Relaxed structures: R-3c Ga2O3(01-12) on F-43m ZnS(110)

3 cells of Ga2O3(01-12) on 4 of ZnS(110), with [01-1-1] along [001]; the film is strained by +1.6% and +0.9% in the plane and −1.1% along its normal. The learned potential PET-MAD placed the film on the substrate, for up to three pairs of terminations. DFT then relaxed up to 6 Å on each side of the interface, with the rest of the substrate held and the rest of the film rigid, and the same atoms of each slab alone.

The interface (60 Ga, 90 O, 40 S and 40 Zn atoms), relaxed in r2SCAN+rVV10:
230
Lattice="0 5.3705 0 -15.19 0 0 0 0 50.4" pbc="T T F"
S -11.394 4.121 7.292
S -7.597 4.121 7.292
S -3.799 4.121 7.292
S -0.002 4.121 7.292
Zn -13.294 3.067 7.857
Zn -9.497 3.067 7.857
Zn -5.699 3.067 7.857
Zn -1.902 3.067 7.857
Zn -15.188 5.366 9.232
Zn -11.391 5.366 9.232
Zn -7.593 5.366 9.232
Zn -3.796 5.366 9.232
S -13.29 1.343 9.334
S -9.493 1.343 9.334
S -5.695 1.343 9.334
S -1.898 1.343 9.334
Zn -13.29 2.696 11.24
Zn -9.493 2.696 11.24
Zn -5.695 2.696 11.24
Zn -1.898 2.696 11.24
S -11.391 4.047 11.191
S -7.594 4.047 11.191
S -3.796 4.047 11.191
S 0.001 4.047 11.191
Zn -11.393 0 13.111
Zn -7.595 0 13.111
Zn -3.798 0 13.111
Zn 0 0 13.111
S -13.291 1.343 13.111
S -9.494 1.343 13.111
S -5.696 1.343 13.111
S -1.899 1.343 13.111
Zn -13.291 2.685 15.009
Zn -9.494 2.685 15.009
Zn -5.696 2.685 15.009
Zn -1.899 2.685 15.009
S -11.393 4.028 15.009
S -7.595 4.028 15.009
S -3.798 4.028 15.009
S 0 4.028 15.009
Zn -11.393 0 16.908
Zn -7.595 0 16.908
Zn -3.798 0 16.908
Zn 0 0 16.908
S -13.291 1.343 16.908
S -9.494 1.343 16.908
S -5.696 1.343 16.908
S -1.899 1.343 16.908
Zn -13.291 2.685 18.807
Zn -9.494 2.685 18.807
Zn -5.696 2.685 18.807
Zn -1.899 2.685 18.807
S -11.393 4.028 18.807
S -7.595 4.028 18.807
S -3.798 4.028 18.807
S 0 4.028 18.807
Zn -15.162 0.079 20.591
S -1.936 1.263 20.562
S -5.731 1.336 20.736
S -13.232 1.353 20.704
Zn -3.87 5.339 20.721
S -9.467 1.389 20.802
Zn -7.599 5.313 20.798
Zn -11.324 5.365 20.753
S -0.026 3.955 22.348
Zn -1.956 2.635 22.383
Zn -13.216 2.849 22.486
S -3.812 3.941 22.57
Zn -5.638 2.518 22.769
Zn -9.493 2.734 22.78
S -7.53 3.976 22.765
S -11.375 4.152 22.776
Zn -0.069 0.277 23.75
S -1.876 1.381 24.225
S -13.585 1.582 24.398
Zn -3.554 5.256 24.429
Zn -7.535 0.062 24.595
S -9.585 1.303 24.643
Zn -11.734 0.264 24.68
S -5.441 1.188 24.65
O -12.729 4.989 26.333
O -7.883 4.993 26.517
O -3.014 4.994 26.486
Ga -13.716 1.461 26.806
O -12.006 2.235 26.771
O -7.106 2.302 26.775
O -2.068 2.327 26.788
Ga -8.797 1.505 26.886
Ga -3.746 1.462 26.973
Ga -1.406 4.086 27.036
Ga -11.392 3.997 27.148
Ga -6.391 4.043 27.121
O -0.179 0.192 27.453
O -14.852 2.941 27.524
O -10.284 0.204 27.642
O -4.772 2.976 27.618
O -5.291 0.224 27.666
O -9.78 2.991 27.672
Ga -1.207 1.641 28.346
Ga -11.372 1.563 28.432
Ga -6.366 1.639 28.425
Ga -13.964 4.395 28.427
Ga -3.811 4.439 28.431
Ga -8.834 4.455 28.455
O -13.19 0.902 28.737
O -8.115 0.947 28.822
O -3.023 0.967 28.793
O -2.044 3.799 28.833
O -12.228 3.716 28.856
O -7.117 3.721 28.883
O -0.501 1.868 30.106
O -10.656 1.86 30.161
O -5.574 1.868 30.159
O -14.737 4.561 30.167
O -9.664 4.555 30.203
O -4.579 4.557 30.195
Ga -13.945 1.113 30.511
Ga -3.814 1.122 30.528
Ga -11.414 3.807 30.549
Ga -1.296 3.816 30.547
Ga -8.882 1.124 30.551
Ga -6.336 3.818 30.572
O -12.963 2.587 31.273
O -7.891 2.59 31.294
O -2.813 2.597 31.272
O -12.422 5.285 31.282
O -7.348 5.282 31.306
O -2.283 5.291 31.298
Ga -11.416 1.383 32.011
Ga -6.353 1.383 32.011
Ga -1.289 1.383 32.011
Ga -13.954 4.069 32.013
Ga -8.891 4.069 32.013
Ga -3.828 4.069 32.013
O -14.719 0.624 32.354
O -9.656 0.624 32.354
O -4.593 0.624 32.354
O -10.65 3.31 32.353
O -5.587 3.31 32.353
O -0.524 3.31 32.353
O -12.187 1.545 33.769
O -7.124 1.545 33.769
O -2.06 1.545 33.769
O -13.183 4.229 33.77
O -8.119 4.229 33.77
O -3.056 4.229 33.77
Ga -13.947 0.786 34.111
Ga -8.884 0.786 34.111
Ga -3.821 0.786 34.111
Ga -11.422 3.47 34.11
Ga -6.359 3.47 34.11
Ga -1.296 3.47 34.11
O -14.945 2.263 34.856
O -9.882 2.263 34.856
O -4.818 2.263 34.856
O -10.425 4.949 34.856
O -5.362 4.949 34.856
O -0.299 4.949 34.856
Ga -11.422 1.057 35.603
Ga -6.359 1.057 35.603
Ga -1.296 1.057 35.603
Ga -13.948 3.742 35.602
Ga -8.884 3.742 35.602
Ga -3.821 3.742 35.602
O -13.182 0.298 35.944
O -8.119 0.298 35.944
O -3.055 0.298 35.944
O -12.188 2.982 35.944
O -7.124 2.982 35.944
O -2.061 2.982 35.944
O -10.651 1.217 37.36
O -5.588 1.217 37.36
O -0.524 1.217 37.36
O -14.719 3.903 37.359
O -9.655 3.903 37.359
O -4.592 3.903 37.359
Ga -13.954 0.458 37.701
Ga -8.891 0.458 37.701
Ga -3.827 0.458 37.701
Ga -11.416 3.144 37.701
Ga -6.352 3.144 37.701
Ga -1.289 3.144 37.701
O -12.957 1.937 38.447
O -7.894 1.937 38.447
O -2.83 1.937 38.447
O -12.413 4.622 38.447
O -7.35 4.622 38.447
O -2.287 4.622 38.447
Ga -11.422 0.724 39.182
Ga -6.358 0.724 39.182
Ga -1.295 0.724 39.182
Ga -13.948 3.41 39.184
Ga -8.885 3.41 39.184
Ga -3.822 3.41 39.184
O -10.637 2.657 39.56
O -5.573 2.657 39.56
O -0.51 2.657 39.56
O -14.732 5.343 39.56
O -9.668 5.343 39.56
O -4.605 5.343 39.56
O -12.219 0.873 40.893
O -7.156 0.873 40.893
O -2.093 0.873 40.893
O -13.146 3.557 40.893
O -8.082 3.557 40.893
O -3.019 3.557 40.893
Ga -14.003 0.132 41.339
Ga -8.94 0.132 41.339
Ga -3.877 0.132 41.339
Ga -11.364 2.816 41.339
Ga -6.301 2.816 41.339
Ga -1.237 2.816 41.339
O -14.914 1.654 42.134
O -9.85 1.654 42.134
O -4.787 1.654 42.134
O -10.453 4.338 42.137
O -5.389 4.338 42.137
O -0.326 4.338 42.137
Ga -11.614 0.407 42.675
Ga -6.551 0.407 42.675
Ga -1.488 0.407 42.675
Ga -13.751 3.093 42.675
Ga -8.688 3.093 42.675
Ga -3.625 3.093 42.675
O -12.158 2.199 43.101
O -7.095 2.199 43.101
O -2.031 2.199 43.101
O -13.208 4.884 43.1
O -8.144 4.884 43.1
O -3.081 4.884 43.1

The strained slab of R-3c Ga2O3(01-12) alone (60 Ga and 90 O atoms), relaxed in r2SCAN+rVV10:
150
Lattice="0 5.3705 0 -15.19 0 0 0 0 30.24" pbc="T T F"
O -12.175 2.308 6.9
O -7.112 2.308 6.9
O -2.049 2.308 6.901
O -13.196 4.993 6.9
O -8.133 4.994 6.901
O -3.069 4.993 6.9
Ga -13.766 1.411 7.314
Ga -8.703 1.411 7.314
Ga -3.639 1.411 7.314
Ga -11.606 4.096 7.314
Ga -6.543 4.096 7.314
Ga -1.479 4.096 7.314
O -10.446 0.181 7.847
O -5.383 0.182 7.848
O -0.319 0.182 7.847
O -14.926 2.867 7.847
O -9.863 2.867 7.847
O -4.799 2.867 7.848
Ga -11.372 1.692 8.645
Ga -6.309 1.693 8.645
Ga -1.246 1.692 8.645
Ga -13.999 4.378 8.645
Ga -8.937 4.378 8.645
Ga -3.873 4.378 8.645
O -13.152 0.971 9.1
O -8.089 0.971 9.1
O -3.025 0.972 9.1
O -12.22 3.656 9.1
O -7.156 3.657 9.1
O -2.093 3.656 9.1
O -10.64 1.854 10.417
O -5.577 1.855 10.417
O -0.513 1.855 10.418
O -14.732 4.54 10.417
O -9.669 4.54 10.417
O -4.606 4.541 10.417
Ga -13.95 1.111 10.805
Ga -8.887 1.111 10.805
Ga -3.823 1.111 10.805
Ga -11.422 3.796 10.805
Ga -6.359 3.797 10.805
Ga -1.296 3.797 10.805
O -12.954 2.579 11.555
O -7.891 2.579 11.555
O -2.827 2.579 11.555
O -12.419 5.264 11.554
O -7.356 5.264 11.555
O -2.293 5.264 11.555
Ga -11.418 1.367 12.267
Ga -6.354 1.367 12.267
Ga -1.291 1.367 12.267
Ga -13.956 4.053 12.269
Ga -8.892 4.053 12.269
Ga -3.829 4.053 12.269
O -14.721 0.608 12.61
O -9.658 0.608 12.61
O -4.594 0.608 12.61
O -10.652 3.294 12.61
O -5.589 3.294 12.61
O -0.525 3.294 12.61
O -12.189 1.529 14.025
O -7.125 1.529 14.025
O -2.062 1.529 14.025
O -13.184 4.213 14.026
O -8.121 4.213 14.026
O -3.058 4.213 14.026
Ga -13.949 0.77 14.367
Ga -8.886 0.77 14.367
Ga -3.822 0.77 14.367
Ga -11.424 3.454 14.366
Ga -6.361 3.454 14.366
Ga -1.297 3.454 14.366
O -14.946 2.247 15.113
O -9.883 2.247 15.113
O -4.82 2.247 15.113
O -10.427 4.933 15.112
O -5.364 4.933 15.112
O -0.3 4.933 15.112
Ga -11.424 1.041 15.86
Ga -6.361 1.041 15.86
Ga -1.297 1.041 15.86
Ga -13.949 3.725 15.858
Ga -8.886 3.725 15.858
Ga -3.823 3.725 15.858
O -13.184 0.282 16.2
O -8.12 0.282 16.2
O -3.057 0.282 16.2
O -12.189 2.966 16.2
O -7.126 2.966 16.2
O -2.063 2.966 16.2
O -10.653 1.201 17.616
O -5.589 1.201 17.616
O -0.526 1.201 17.616
O -14.72 3.887 17.615
O -9.657 3.887 17.615
O -4.594 3.887 17.615
Ga -13.956 0.442 17.957
Ga -8.892 0.442 17.957
Ga -3.829 0.442 17.957
Ga -11.417 3.128 17.957
Ga -6.354 3.128 17.957
Ga -1.291 3.128 17.957
O -12.959 1.921 18.703
O -7.895 1.921 18.703
O -2.832 1.921 18.703
O -12.415 4.605 18.703
O -7.351 4.605 18.703
O -2.288 4.605 18.703
Ga -11.423 0.708 19.438
Ga -6.36 0.708 19.438
Ga -1.296 0.708 19.438
Ga -13.95 3.394 19.44
Ga -8.887 3.394 19.44
Ga -3.823 3.394 19.44
O -10.638 2.641 19.817
O -5.575 2.641 19.817
O -0.512 2.641 19.817
O -14.733 5.327 19.816
O -9.67 5.327 19.816
O -4.607 5.327 19.816
O -12.221 0.857 21.149
O -7.157 0.857 21.149
O -2.094 0.857 21.149
O -13.147 3.541 21.149
O -8.084 3.541 21.149
O -3.021 3.541 21.149
Ga -14.005 0.116 21.595
Ga -8.941 0.116 21.595
Ga -3.878 0.116 21.595
Ga -11.365 2.8 21.595
Ga -6.302 2.8 21.595
Ga -1.239 2.8 21.595
O -14.915 1.638 22.391
O -9.852 1.638 22.391
O -4.789 1.638 22.391
O -10.454 4.322 22.393
O -5.391 4.322 22.393
O -0.327 4.322 22.393
Ga -11.616 0.391 22.931
Ga -6.553 0.391 22.931
Ga -1.489 0.391 22.931
Ga -13.753 3.076 22.932
Ga -8.69 3.076 22.932
Ga -3.626 3.076 22.932
O -12.159 2.183 23.357
O -7.096 2.183 23.357
O -2.033 2.183 23.357
O -13.209 4.868 23.357
O -8.146 4.868 23.357
O -3.083 4.868 23.357
